Relaxed structures from a DFT study of ZnEt2 adsorbed on bare Cu2O(111)

They can include metastable forms and reference structures, such as a clean host or a free molecule. Learned potentials proposed many of the starting structures, and made any amorphous part.

A slab (C4Cu64H10O32Zn), relaxed in r2SCAN+rVV10 with the first 48 atoms held:
111
Lattice="11.9648 0 0 -5.9824 10.3618 0 0 0 33" pbc="T T F"
O 3.5 1.739 5
O 9.482 1.739 5
O 0.509 6.92 5
O 6.491 6.92 5
Cu -1.04 2.603 5.627
Cu 4.942 2.603 5.627
Cu -4.031 7.784 5.627
Cu 1.951 7.784 5.627
Cu 3.378 0.077 5.687
Cu 9.361 0.077 5.687
Cu 2.124 2.662 5.716
Cu 8.107 2.662 5.716
Cu 0.387 5.258 5.687
Cu 6.369 5.258 5.687
Cu -0.867 7.843 5.716
Cu 5.116 7.843 5.716
O 0.505 3.472 6.111
O 6.487 3.472 6.111
O -2.486 8.653 6.111
O 3.496 8.653 6.111
Cu -2.011 4.684 6.224
Cu 3.971 4.684 6.224
Cu -5.002 9.865 6.224
Cu 0.98 9.865 6.224
O -0.15 0.395 7.472
O 5.833 0.395 7.472
O -3.141 5.576 7.472
O 2.841 5.576 7.472
Cu 0.05 3.676 7.914
Cu 6.032 3.676 7.914
Cu -2.941 8.857 7.914
Cu 3.041 8.857 7.914
Cu 1.334 1.229 8.211
Cu 4.325 1.218 8.158
Cu 7.316 1.229 8.211
Cu 10.307 1.218 8.158
Cu -1.658 6.41 8.211
Cu 1.334 6.399 8.158
Cu 4.325 6.41 8.211
Cu 7.316 6.399 8.158
Cu 2.772 3.872 8.253
Cu 8.754 3.872 8.253
Cu -0.219 9.053 8.253
Cu 5.763 9.053 8.253
O 2.842 2.11 8.836
O 8.824 2.11 8.836
O -0.149 7.291 8.836
O 5.833 7.291 8.836
O -0.322 3.66 9.734
O 5.752 3.921 9.741
O -3.205 9.111 9.735
O 2.795 8.919 9.756
Cu -1.739 4.709 10.313
Cu 1.313 9.899 10.288
Cu 5.807 2.202 10.433
Cu 1.166 4.518 10.435
Cu 4.185 4.702 10.364
Cu 7.261 4.802 10.361
Cu 2.711 7.183 10.41
Cu -3.179 7.397 10.44
Cu -1.695 9.987 10.368
Cu -0.277 1.946 10.466
Cu 4.281 9.743 10.514
Cu -4.714 9.866 10.507
Cu 8.723 1.827 10.655
Cu 2.948 2.121 10.655
Cu -0.243 7.035 10.662
Cu 5.902 7.291 10.669
O 5.825 0.452 10.999
O -3.19 5.649 11.021
O 2.62 5.454 11.072
O 11.717 0.261 11.265
Cu 0.053 9.594 12.431
O 8.573 1.455 12.474
O 3.005 2.212 12.484
Cu 1.228 2.829 12.484
Cu 8.915 4.442 12.463
O -0.346 6.689 12.491
O 5.997 7.277 12.513
Cu 3.561 5.412 12.733
Cu 3.018 0.392 12.809
Cu -4.422 8.255 12.778
Cu 10.094 2.388 12.927
Cu 7.296 2.706 12.911
Cu 4.563 3.112 12.873
Cu -0.504 4.896 12.868
Cu 6.011 5.484 12.946
Cu 4.272 7.797 12.89
Cu -1.653 7.937 12.857
Cu 2.542 10.011 12.873
Cu 1.21 7.555 12.976
Cu -0.05 0.224 13.138
O -2.933 9.059 13.417
O -0.336 3.189 13.476
O 6.063 3.809 13.604
O 2.703 8.352 13.582
H 2.505 4.459 14.298
Zn 0.784 1.841 14.745
H 4.74 9.842 14.767
C 11.635 0.013 15.09
H 6.876 8.582 15.235
C 2.181 4.363 15.358
H 1.223 4.885 15.424
H 3.063 2.412 15.668
H 11.196 0.758 15.782
C 2.085 2.893 15.767
C -5.392 9.425 15.861
H 2.91 4.918 15.956
H -4.469 9.912 16.184
H 6.073 9.024 16.747
H 1.823 2.83 16.829

A slab (C4Cu64H10O32Zn), relaxed in r2SCAN+rVV10 with the first 48 atoms held:
111
Lattice="11.9648 0 0 -5.9824 10.3618 0 0 0 33" pbc="T T F"
O 3.5 1.739 5
O 9.482 1.739 5
O 0.509 6.92 5
O 6.491 6.92 5
Cu -1.04 2.603 5.627
Cu 4.942 2.603 5.627
Cu -4.031 7.784 5.627
Cu 1.951 7.784 5.627
Cu 3.378 0.077 5.687
Cu 9.361 0.077 5.687
Cu 2.124 2.662 5.716
Cu 8.107 2.662 5.716
Cu 0.387 5.258 5.687
Cu 6.369 5.258 5.687
Cu -0.867 7.843 5.716
Cu 5.116 7.843 5.716
O 0.505 3.472 6.111
O 6.487 3.472 6.111
O -2.486 8.653 6.111
O 3.496 8.653 6.111
Cu -2.011 4.684 6.224
Cu 3.971 4.684 6.224
Cu -5.002 9.865 6.224
Cu 0.98 9.865 6.224
O -0.15 0.395 7.472
O 5.833 0.395 7.472
O -3.141 5.576 7.472
O 2.841 5.576 7.472
Cu 0.05 3.676 7.914
Cu 6.032 3.676 7.914
Cu -2.941 8.857 7.914
Cu 3.041 8.857 7.914
Cu 1.334 1.229 8.211
Cu 4.325 1.218 8.158
Cu 7.316 1.229 8.211
Cu 10.307 1.218 8.158
Cu -1.658 6.41 8.211
Cu 1.334 6.399 8.158
Cu 4.325 6.41 8.211
Cu 7.316 6.399 8.158
Cu 2.772 3.872 8.253
Cu 8.754 3.872 8.253
Cu -0.219 9.053 8.253
Cu 5.763 9.053 8.253
O 2.842 2.11 8.836
O 8.824 2.11 8.836
O -0.149 7.291 8.836
O 5.833 7.291 8.836
O 5.715 3.914 9.736
O -3.267 8.943 9.744
O 2.698 9.102 9.725
O -0.185 3.652 9.758
Cu 1.256 4.695 10.3
Cu 7.313 4.687 10.3
Cu -1.772 9.915 10.283
Cu 5.685 2.206 10.444
Cu 4.221 4.798 10.378
Cu -3.167 7.206 10.389
Cu 2.707 7.387 10.429
Cu 1.213 9.999 10.378
Cu -0.196 1.945 10.492
Cu -1.649 4.534 10.451
Cu -4.753 9.76 10.498
Cu 4.222 9.855 10.476
Cu 8.656 2.168 10.649
Cu 2.792 1.861 10.664
Cu -0.195 7.025 10.662
Cu 5.63 7.266 10.661
O 5.673 0.466 11.034
O -3.11 5.474 11.044
O 2.704 5.644 11.021
O 11.721 0.244 11.243
O 2.84 1.509 12.491
O 8.469 2.248 12.471
Cu 2.487 4.472 12.486
O -0.181 6.702 12.495
O 5.434 7.266 12.5
Cu -0.584 9.625 12.467
Cu 7.796 5.472 12.613
Cu 8.412 0.403 12.713
Cu 10.211 2.752 12.849
Cu 3.889 8.239 12.761
Cu -3.073 10.058 12.849
Cu 4.143 2.739 12.922
Cu 6.922 3.158 12.9
Cu -0.037 4.909 12.905
Cu 7.155 7.838 12.862
Cu 1.126 7.949 12.86
Cu 1.313 2.427 12.971
Cu 5.411 5.485 12.973
Cu -1.738 7.58 12.953
Cu 11.553 0.102 13.108
O 2.416 9.084 13.392
O -3.232 8.391 13.538
O -0.17 3.24 13.585
O 5.401 3.811 13.628
Zn 9.968 0.838 14.71
H 6.781 1.109 14.723
H -5.039 10.097 14.722
H 5.476 8.078 15.12
C 5.881 10.218 15.058
C 7.188 0.896 15.72
H -0.021 0.702 15.76
H 8.534 2.596 15.774
C 5.427 8.946 15.781
H 1.22 10.171 15.823
C 8.575 1.51 15.907
H 4.394 9.01 16.139
H 6.47 1.299 16.441
H 6.062 8.741 16.648
H 8.932 1.336 16.928

A slab (C4Cu64H10O32Zn), relaxed in r2SCAN+rVV10 with the first 48 atoms held:
111
Lattice="11.9648 0 0 -5.9824 10.3618 0 0 0 33" pbc="T T F"
O 3.5 1.739 5
O 9.482 1.739 5
O 0.509 6.92 5
O 6.491 6.92 5
Cu -1.04 2.603 5.627
Cu 4.942 2.603 5.627
Cu -4.031 7.784 5.627
Cu 1.951 7.784 5.627
Cu 3.378 0.077 5.687
Cu 9.361 0.077 5.687
Cu 2.124 2.662 5.716
Cu 8.107 2.662 5.716
Cu 0.387 5.258 5.687
Cu 6.369 5.258 5.687
Cu -0.867 7.843 5.716
Cu 5.116 7.843 5.716
O 0.505 3.472 6.111
O 6.487 3.472 6.111
O -2.486 8.653 6.111
O 3.496 8.653 6.111
Cu -2.011 4.684 6.224
Cu 3.971 4.684 6.224
Cu -5.002 9.865 6.224
Cu 0.98 9.865 6.224
O -0.15 0.395 7.472
O 5.833 0.395 7.472
O -3.141 5.576 7.472
O 2.841 5.576 7.472
Cu 0.05 3.676 7.914
Cu 6.032 3.676 7.914
Cu -2.941 8.857 7.914
Cu 3.041 8.857 7.914
Cu 1.334 1.229 8.211
Cu 4.325 1.218 8.158
Cu 7.316 1.229 8.211
Cu 10.307 1.218 8.158
Cu -1.658 6.41 8.211
Cu 1.334 6.399 8.158
Cu 4.325 6.41 8.211
Cu 7.316 6.399 8.158
Cu 2.772 3.872 8.253
Cu 8.754 3.872 8.253
Cu -0.219 9.053 8.253
Cu 5.763 9.053 8.253
O 2.842 2.11 8.836
O 8.824 2.11 8.836
O -0.149 7.291 8.836
O 5.833 7.291 8.836
O 5.732 3.91 9.739
O -3.276 8.922 9.743
O 2.719 9.1 9.729
O -0.178 3.667 9.755
Cu 1.271 4.697 10.303
Cu 7.306 4.698 10.349
Cu -1.777 9.89 10.272
Cu 5.704 2.193 10.434
Cu 4.24 4.802 10.371
Cu -3.173 7.192 10.405
Cu 2.727 7.387 10.439
Cu 1.229 9.989 10.382
Cu -0.19 1.947 10.465
Cu -1.651 4.538 10.452
Cu -4.75 9.752 10.504
Cu 4.239 9.848 10.493
Cu 8.6 2.106 10.644
Cu 2.824 1.828 10.659
Cu -0.156 7.038 10.667
Cu 5.661 7.271 10.664
O 5.668 0.445 11.007
O 2.721 5.639 11.02
O -3.109 5.466 11.076
O 11.736 0.257 11.247
Cu -0.529 9.573 12.422
O 2.898 1.436 12.479
O 8.467 2.2 12.47
Cu 10.239 2.83 12.507
Cu 2.569 4.425 12.456
O -0.103 6.682 12.496
O 5.495 7.252 12.504
Cu 7.914 5.378 12.733
Cu 8.483 0.383 12.815
Cu 3.953 8.23 12.784
Cu 1.375 2.378 12.915
Cu 4.177 2.683 12.922
Cu 6.909 3.092 12.876
Cu 0.03 4.884 12.87
Cu 5.468 5.461 12.947
Cu 7.225 7.773 12.881
Cu 1.198 7.935 12.876
Cu -3.026 9.988 12.866
Cu -1.668 7.535 12.971
Cu 11.524 0.212 13.114
O 2.482 9.054 13.44
O -0.156 3.177 13.473
O 5.412 3.788 13.612
O -3.168 8.324 13.568
H 8.919 4.423 14.343
Zn 10.635 1.767 14.733
H 6.027 9.298 14.686
C 5.756 10.3 15.072
H 1.843 0.624 15.175
C 9.316 4.335 15.379
H -1.679 4.839 15.372
H 4.925 10.068 15.75
C 0.976 0.513 15.833
H 8.427 2.4 15.763
C 9.415 2.87 15.801
H 8.639 4.911 16.017
H 0.777 1.501 16.262
H -4.711 10.219 16.657
H 9.736 2.816 16.847

A slab (C4Cu64H10O32Zn), relaxed in r2SCAN+rVV10 with the first 48 atoms held:
111
Lattice="11.9648 0 0 -5.9824 10.3618 0 0 0 33" pbc="T T F"
O 3.5 1.739 5
O 9.482 1.739 5
O 0.509 6.92 5
O 6.491 6.92 5
Cu -1.04 2.603 5.627
Cu 4.942 2.603 5.627
Cu -4.031 7.784 5.627
Cu 1.951 7.784 5.627
Cu 3.378 0.077 5.687
Cu 9.361 0.077 5.687
Cu 2.124 2.662 5.716
Cu 8.107 2.662 5.716
Cu 0.387 5.258 5.687
Cu 6.369 5.258 5.687
Cu -0.867 7.843 5.716
Cu 5.116 7.843 5.716
O 0.505 3.472 6.111
O 6.487 3.472 6.111
O -2.486 8.653 6.111
O 3.496 8.653 6.111
Cu -2.011 4.684 6.224
Cu 3.971 4.684 6.224
Cu -5.002 9.865 6.224
Cu 0.98 9.865 6.224
O -0.15 0.395 7.472
O 5.833 0.395 7.472
O -3.141 5.576 7.472
O 2.841 5.576 7.472
Cu 0.05 3.676 7.914
Cu 6.032 3.676 7.914
Cu -2.941 8.857 7.914
Cu 3.041 8.857 7.914
Cu 1.334 1.229 8.211
Cu 4.325 1.218 8.158
Cu 7.316 1.229 8.211
Cu 10.307 1.218 8.158
Cu -1.658 6.41 8.211
Cu 1.334 6.399 8.158
Cu 4.325 6.41 8.211
Cu 7.316 6.399 8.158
Cu 2.772 3.872 8.253
Cu 8.754 3.872 8.253
Cu -0.219 9.053 8.253
Cu 5.763 9.053 8.253
O 2.842 2.11 8.836
O 8.824 2.11 8.836
O -0.149 7.291 8.836
O 5.833 7.291 8.836
O 5.663 3.668 9.734
O -0.23 3.915 9.741
O 2.778 9.107 9.736
O -3.192 8.917 9.755
Cu 4.242 4.713 10.311
Cu -4.673 9.899 10.288
Cu -0.173 2.196 10.435
Cu 7.153 4.522 10.434
Cu -1.794 4.701 10.365
Cu 1.277 4.798 10.361
Cu -3.271 7.181 10.411
Cu 2.802 7.393 10.443
Cu 4.287 9.983 10.371
Cu 5.706 1.953 10.457
Cu -1.705 9.74 10.508
Cu 1.268 9.864 10.504
Cu 2.744 1.82 10.655
Cu 8.936 2.115 10.655
Cu 5.734 7.034 10.664
Cu -0.081 7.287 10.669
O -0.159 0.448 11.007
O 2.789 5.645 11.024
O 8.608 5.453 11.075
O 5.731 0.266 11.25
Cu 6.038 9.578 12.428
O 2.605 1.438 12.474
O 8.997 2.201 12.483
Cu 7.221 2.826 12.481
Cu 2.943 4.428 12.458
O 5.624 6.68 12.491
O 0.009 7.267 12.513
Cu -2.423 5.391 12.741
Cu 8.992 0.381 12.814
Cu 1.56 8.236 12.786
Cu 4.126 2.378 12.92
Cu 1.327 2.689 12.907
Cu -1.408 3.099 12.871
Cu 5.481 4.884 12.865
Cu 0.03 5.473 12.94
Cu -1.722 7.782 12.887
Cu 4.321 7.93 12.866
Cu -3.432 9.993 12.874
Cu 7.182 7.54 12.979
Cu 5.969 0.228 13.116
O 3.039 9.05 13.433
O 5.659 3.177 13.472
O 0.094 3.797 13.596
O -3.289 8.333 13.585
H 8.549 4.454 14.317
Zn 6.838 1.806 14.734
H -0.465 9.31 14.69
C -0.211 10.317 15.075
H 3.689 0.599 15.186
H 7.172 4.887 15.325
C 8.143 4.386 15.352
C 4.561 0.507 15.84
H 9.035 2.462 15.779
C 8.044 2.928 15.798
H 0.627 10.099 15.75
H 8.812 4.977 15.985
H 4.742 1.501 16.265
H -1.699 10.21 16.667
H 7.713 2.892 16.841

A slab (C4Cu64H10O32Zn), relaxed in r2SCAN+rVV10 with the first 48 atoms held:
111
Lattice="11.9648 0 0 -5.9824 10.3618 0 0 0 33" pbc="T T F"
O 3.5 1.739 5
O 9.482 1.739 5
O 0.509 6.92 5
O 6.491 6.92 5
Cu -1.04 2.603 5.627
Cu 4.942 2.603 5.627
Cu -4.031 7.784 5.627
Cu 1.951 7.784 5.627
Cu 3.378 0.077 5.687
Cu 9.361 0.077 5.687
Cu 2.124 2.662 5.716
Cu 8.107 2.662 5.716
Cu 0.387 5.258 5.687
Cu 6.369 5.258 5.687
Cu -0.867 7.843 5.716
Cu 5.116 7.843 5.716
O 0.505 3.472 6.111
O 6.487 3.472 6.111
O -2.486 8.653 6.111
O 3.496 8.653 6.111
Cu -2.011 4.684 6.224
Cu 3.971 4.684 6.224
Cu -5.002 9.865 6.224
Cu 0.98 9.865 6.224
O -0.15 0.395 7.472
O 5.833 0.395 7.472
O -3.141 5.576 7.472
O 2.841 5.576 7.472
Cu 0.05 3.676 7.914
Cu 6.032 3.676 7.914
Cu -2.941 8.857 7.914
Cu 3.041 8.857 7.914
Cu 1.334 1.229 8.211
Cu 4.325 1.218 8.158
Cu 7.316 1.229 8.211
Cu 10.307 1.218 8.158
Cu -1.658 6.41 8.211
Cu 1.334 6.399 8.158
Cu 4.325 6.41 8.211
Cu 7.316 6.399 8.158
Cu 2.772 3.872 8.253
Cu 8.754 3.872 8.253
Cu -0.219 9.053 8.253
Cu 5.763 9.053 8.253
O 2.842 2.11 8.836
O 8.824 2.11 8.836
O -0.149 7.291 8.836
O 5.833 7.291 8.836
O -0.221 3.843 9.74
O 5.784 3.881 9.745
O 2.719 8.949 9.726
O -3.204 9.125 9.721
Cu -0.274 2.085 10.335
Cu -1.71 4.799 10.307
Cu -4.808 9.851 10.304
Cu 5.767 2.142 10.373
Cu 1.296 4.653 10.44
Cu 4.263 4.709 10.398
Cu 7.278 4.772 10.403
Cu -1.705 9.966 10.421
Cu 2.741 7.252 10.456
Cu -3.175 7.43 10.478
Cu 4.192 9.809 10.453
Cu 1.297 9.868 10.453
Cu 8.943 2.044 10.678
Cu 2.802 2.144 10.736
Cu -0.254 7.233 10.673
Cu 5.923 7.358 10.677
O 11.65 0.361 11.045
O -3.205 5.674 11.039
O 5.813 0.428 11.073
O 2.776 5.535 11.136
Cu 0.995 0.975 12.251
Cu 4.319 3.052 12.355
O 9.074 2.018 12.535
O -0.38 7.161 12.518
O 6.018 7.402 12.526
Cu -2.628 4.813 12.612
Cu 8.815 0.185 12.726
Cu 1.883 3.106 12.716
Cu 5.941 5.56 12.742
Cu 4.301 8.075 12.73
Cu -1.764 8.377 12.746
Cu -4.479 8.554 12.741
Cu 3.265 0.906 12.755
Cu 7.518 3.006 12.769
Cu 1.242 8.006 12.766
Cu 5.842 0.785 12.874
Cu -1.272 2.863 12.914
Cu -0.172 5.35 12.852
Cu 3.172 5.483 12.964
O 5.908 3.788 13.24
O 2.753 8.825 13.29
O -3.047 9.525 13.318
O 0.257 3.688 13.434
H 2.384 4.852 14.59
H 3.943 5.885 14.586
O 5.839 1.27 14.659
Zn 4.997 2.986 14.862
C 3.211 5.29 15.197
H 0.546 9.854 15.42
H -1.218 10.041 15.453
C 5.716 0.202 15.613
H 2.721 6.049 15.814
C 3.935 4.189 15.971
H 3.202 3.617 16.545
H 4.612 4.648 16.699
C 5.806 0.748 17.019
H 6.749 1.279 17.164
H 4.981 1.435 17.225
H -0.229 10.297 17.746

The free adsorbate (C4H10Zn), relaxed in r2SCAN+rVV10:
15
C4H10Zn
Zn -0.091 0.048 0.163
C -0.77 -2.788 0.204
C -1.354 -1.394 -0.058
H -1.518 -3.577 0.079
H 0.053 -3.017 -0.477
H -0.378 -2.879 1.22
H -2.202 -1.213 0.611
H -1.765 -1.344 -1.072
C 0.916 2.711 -0.492
C 1.184 1.48 0.382
H -0.058 3.156 -0.28
H 1.665 3.493 -0.334
H 0.93 2.467 -1.556
H 2.185 1.085 0.171
H 1.202 1.772 1.438

A slab (C4Cu64H10O32Zn), relaxed in r2SCAN+rVV10 with the first 48 atoms held:
111
Lattice="11.9648 0 0 -5.9824 10.3618 0 0 0 33" pbc="T T F"
O 3.5 1.739 5
O 9.482 1.739 5
O 0.509 6.92 5
O 6.491 6.92 5
Cu -1.04 2.603 5.627
Cu 4.942 2.603 5.627
Cu -4.031 7.784 5.627
Cu 1.951 7.784 5.627
Cu 3.378 0.077 5.687
Cu 9.361 0.077 5.687
Cu 2.124 2.662 5.716
Cu 8.107 2.662 5.716
Cu 0.387 5.258 5.687
Cu 6.369 5.258 5.687
Cu -0.867 7.843 5.716
Cu 5.116 7.843 5.716
O 0.505 3.472 6.111
O 6.487 3.472 6.111
O -2.486 8.653 6.111
O 3.496 8.653 6.111
Cu -2.011 4.684 6.224
Cu 3.971 4.684 6.224
Cu -5.002 9.865 6.224
Cu 0.98 9.865 6.224
O -0.15 0.395 7.472
O 5.833 0.395 7.472
O -3.141 5.576 7.472
O 2.841 5.576 7.472
Cu 0.05 3.676 7.914
Cu 6.032 3.676 7.914
Cu -2.941 8.857 7.914
Cu 3.041 8.857 7.914
Cu 1.334 1.229 8.211
Cu 4.325 1.218 8.158
Cu 7.316 1.229 8.211
Cu 10.307 1.218 8.158
Cu -1.658 6.41 8.211
Cu 1.334 6.399 8.158
Cu 4.325 6.41 8.211
Cu 7.316 6.399 8.158
Cu 2.772 3.872 8.253
Cu 8.754 3.872 8.253
Cu -0.219 9.053 8.253
Cu 5.763 9.053 8.253
O 2.842 2.11 8.836
O 8.824 2.11 8.836
O -0.149 7.291 8.836
O 5.833 7.291 8.836
O -0.322 3.656 9.735
O 5.752 3.921 9.741
O -3.205 9.109 9.735
O 2.791 8.914 9.755
Cu -1.738 4.706 10.313
Cu 1.312 9.899 10.287
Cu 5.808 2.202 10.433
Cu 1.166 4.513 10.438
Cu 4.183 4.701 10.362
Cu 7.261 4.801 10.361
Cu 2.707 7.178 10.41
Cu -3.178 7.394 10.44
Cu -1.696 9.988 10.368
Cu -0.276 1.943 10.467
Cu 4.277 9.739 10.509
Cu -4.714 9.863 10.507
Cu 8.722 1.827 10.655
Cu 2.947 2.119 10.655
Cu -0.245 7.03 10.663
Cu 5.904 7.287 10.669
O 5.825 0.452 11
O -3.189 5.646 11.021
O 2.619 5.45 11.075
O 11.714 0.256 11.261
Cu 0.047 9.583 12.424
O 8.573 1.452 12.473
O 3.009 2.207 12.483
Cu 1.232 2.823 12.495
Cu 8.918 4.438 12.462
O -0.351 6.677 12.491
O 5.998 7.273 12.513
Cu 3.571 5.407 12.729
Cu 3.023 0.387 12.808
Cu -4.421 8.251 12.779
Cu 10.095 2.383 12.928
Cu 7.297 2.704 12.911
Cu 4.565 3.109 12.876
Cu -0.502 4.884 12.873
Cu 6.015 5.481 12.95
Cu 4.272 7.794 12.886
Cu -1.656 7.927 12.859
Cu 2.538 10.006 12.864
Cu 1.205 7.545 12.972
Cu -0.098 0.194 13.136
O -2.932 9.054 13.419
O -0.332 3.177 13.484
O 6.065 3.807 13.607
O 2.698 8.346 13.572
H 2.515 4.401 14.34
Zn 0.769 1.79 14.737
H 4.655 9.848 14.778
C 5.594 10.344 15.084
H 6.735 8.496 15.214
C 2.191 4.282 15.396
H 1.235 4.806 15.476
H 3.06 2.316 15.654
H 11.18 0.742 15.785
C 2.088 2.805 15.774
C 6.491 9.359 15.839
H 2.924 4.82 16.006
H -4.52 9.805 16.129
H 5.999 8.989 16.743
H 1.834 2.718 16.836

A slab (C4Cu64H10O32Zn), relaxed in r2SCAN+rVV10 with the first 48 atoms held:
111
Lattice="11.9648 0 0 -5.9824 10.3618 0 0 0 33" pbc="T T F"
O 3.5 1.739 5
O 9.482 1.739 5
O 0.509 6.92 5
O 6.491 6.92 5
Cu -1.04 2.603 5.627
Cu 4.942 2.603 5.627
Cu -4.031 7.784 5.627
Cu 1.951 7.784 5.627
Cu 3.378 0.077 5.687
Cu 9.361 0.077 5.687
Cu 2.124 2.662 5.716
Cu 8.107 2.662 5.716
Cu 0.387 5.258 5.687
Cu 6.369 5.258 5.687
Cu -0.867 7.843 5.716
Cu 5.116 7.843 5.716
O 0.505 3.472 6.111
O 6.487 3.472 6.111
O -2.486 8.653 6.111
O 3.496 8.653 6.111
Cu -2.011 4.684 6.224
Cu 3.971 4.684 6.224
Cu -5.002 9.865 6.224
Cu 0.98 9.865 6.224
O -0.15 0.395 7.472
O 5.833 0.395 7.472
O -3.141 5.576 7.472
O 2.841 5.576 7.472
Cu 0.05 3.676 7.914
Cu 6.032 3.676 7.914
Cu -2.941 8.857 7.914
Cu 3.041 8.857 7.914
Cu 1.334 1.229 8.211
Cu 4.325 1.218 8.158
Cu 7.316 1.229 8.211
Cu 10.307 1.218 8.158
Cu -1.658 6.41 8.211
Cu 1.334 6.399 8.158
Cu 4.325 6.41 8.211
Cu 7.316 6.399 8.158
Cu 2.772 3.872 8.253
Cu 8.754 3.872 8.253
Cu -0.219 9.053 8.253
Cu 5.763 9.053 8.253
O 2.842 2.11 8.836
O 8.824 2.11 8.836
O -0.149 7.291 8.836
O 5.833 7.291 8.836
O -0.32 3.666 9.734
O 5.751 3.914 9.741
O -3.205 9.104 9.736
O 2.786 8.914 9.754
Cu -1.741 4.711 10.311
Cu 1.307 9.899 10.289
Cu 5.808 2.196 10.435
Cu 1.17 4.518 10.437
Cu 4.187 4.7 10.364
Cu 7.258 4.797 10.362
Cu 2.709 7.179 10.411
Cu -3.181 7.39 10.443
Cu -1.697 9.982 10.371
Cu -0.276 1.951 10.458
Cu 4.274 9.738 10.504
Cu -4.715 9.861 10.503
Cu 8.725 1.82 10.655
Cu 2.951 2.113 10.655
Cu -0.251 7.031 10.664
Cu 5.899 7.283 10.669
O 5.821 0.447 11.009
O -3.195 5.643 11.024
O 2.624 5.451 11.077
O 11.711 0.261 11.246
Cu 0.05 9.572 12.425
O 8.586 1.436 12.473
O 3.014 2.196 12.483
Cu 1.24 2.823 12.491
Cu 8.924 4.425 12.458
O -0.364 6.673 12.491
O 5.987 7.26 12.513
Cu 3.56 5.383 12.741
Cu 3.008 0.377 12.814
Cu -4.429 8.232 12.788
Cu 10.108 2.376 12.921
Cu 7.308 2.686 12.909
Cu 4.572 3.094 12.876
Cu -0.503 4.877 12.869
Cu 6.01 5.467 12.943
Cu 4.255 7.776 12.883
Cu -1.667 7.924 12.866
Cu 2.547 9.99 12.87
Cu 1.194 7.534 12.977
Cu -0.05 0.208 13.114
O -2.949 9.045 13.432
O -0.323 3.171 13.477
O 6.075 3.792 13.601
O 2.688 8.329 13.579
H 2.554 4.42 14.344
Zn 0.843 1.767 14.728
H 5.434 9.299 14.69
C 5.714 10.301 15.071
H 9.632 0.639 15.177
C 2.168 4.326 15.384
H 1.199 4.832 15.388
H -5.419 10.065 15.748
C 10.501 0.526 15.832
H 3.058 2.388 15.751
C 2.07 2.859 15.798
H 2.851 4.899 16.018
H 10.708 1.517 16.253
H 4.223 10.241 16.662
H 1.756 2.799 16.845

A slab (C4Cu64H10O32Zn), relaxed in r2SCAN+rVV10 with the first 48 atoms held:
111
Lattice="11.9648 0 0 -5.9824 10.3618 0 0 0 33" pbc="T T F"
O 3.5 1.739 5
O 9.482 1.739 5
O 0.509 6.92 5
O 6.491 6.92 5
Cu -1.04 2.603 5.627
Cu 4.942 2.603 5.627
Cu -4.031 7.784 5.627
Cu 1.951 7.784 5.627
Cu 3.378 0.077 5.687
Cu 9.361 0.077 5.687
Cu 2.124 2.662 5.716
Cu 8.107 2.662 5.716
Cu 0.387 5.258 5.687
Cu 6.369 5.258 5.687
Cu -0.867 7.843 5.716
Cu 5.116 7.843 5.716
O 0.505 3.472 6.111
O 6.487 3.472 6.111
O -2.486 8.653 6.111
O 3.496 8.653 6.111
Cu -2.011 4.684 6.224
Cu 3.971 4.684 6.224
Cu -5.002 9.865 6.224
Cu 0.98 9.865 6.224
O -0.15 0.395 7.472
O 5.833 0.395 7.472
O -3.141 5.576 7.472
O 2.841 5.576 7.472
Cu 0.05 3.676 7.914
Cu 6.032 3.676 7.914
Cu -2.941 8.857 7.914
Cu 3.041 8.857 7.914
Cu 1.334 1.229 8.211
Cu 4.325 1.218 8.158
Cu 7.316 1.229 8.211
Cu 10.307 1.218 8.158
Cu -1.658 6.41 8.211
Cu 1.334 6.399 8.158
Cu 4.325 6.41 8.211
Cu 7.316 6.399 8.158
Cu 2.772 3.872 8.253
Cu 8.754 3.872 8.253
Cu -0.219 9.053 8.253
Cu 5.763 9.053 8.253
O 2.842 2.11 8.836
O 8.824 2.11 8.836
O -0.149 7.291 8.836
O 5.833 7.291 8.836
O -0.306 3.65 9.741
O 5.769 3.924 9.74
O -3.183 9.112 9.74
O 2.775 8.927 9.752
Cu -1.72 4.708 10.306
Cu 4.175 4.686 10.317
Cu 1.305 9.925 10.294
Cu 5.824 2.213 10.446
Cu 1.175 4.513 10.438
Cu 7.28 4.799 10.368
Cu 2.701 7.186 10.396
Cu -3.157 7.396 10.444
Cu -1.683 9.999 10.376
Cu -0.267 1.947 10.487
Cu 4.274 9.742 10.491
Cu -4.701 9.867 10.49
Cu 8.766 1.852 10.662
Cu 2.905 2.159 10.658
Cu -0.234 7.022 10.661
Cu 5.95 7.289 10.666
O 5.82 0.472 11.033
O -3.171 5.648 11.023
O 2.626 5.456 11.058
O 11.721 0.246 11.24
O 8.658 1.496 12.486
O 3.028 2.249 12.485
Cu 9.013 4.464 12.48
O -0.322 6.689 12.491
O 6.072 7.296 12.509
Cu 0.101 9.609 12.451
Cu 3.705 5.481 12.616
Cu 3.079 0.423 12.801
Cu 4.337 7.846 12.84
Cu -4.352 8.27 12.797
Cu 2.596 10.04 12.824
Cu 1.289 2.748 12.859
Cu 7.36 2.736 12.895
Cu 4.587 3.168 12.88
Cu -0.439 4.895 12.908
Cu 1.242 7.559 12.94
Cu -1.61 7.951 12.872
Cu 10.183 2.416 12.975
Cu 6.094 5.509 12.957
Cu 11.75 0.046 13.109
O -2.874 9.098 13.441
O 2.743 8.366 13.509
O -0.297 3.228 13.594
O 6.117 3.829 13.591
Zn 1.332 0.88 14.69
H 4.358 10.053 14.763
C 5.418 10.162 15.041
H 4.44 1.494 15.148
H 5.785 8.015 15.102
H 3.636 3.058 15.284
H 11.366 0.645 15.748
C 5.896 8.89 15.748
C 3.813 2.11 15.803
H -5.014 8.936 16.034
C 2.51 1.409 16.16
H 2.714 0.484 16.71
H 4.412 2.342 16.689
H 5.315 8.704 16.656
H 1.902 2.04 16.819
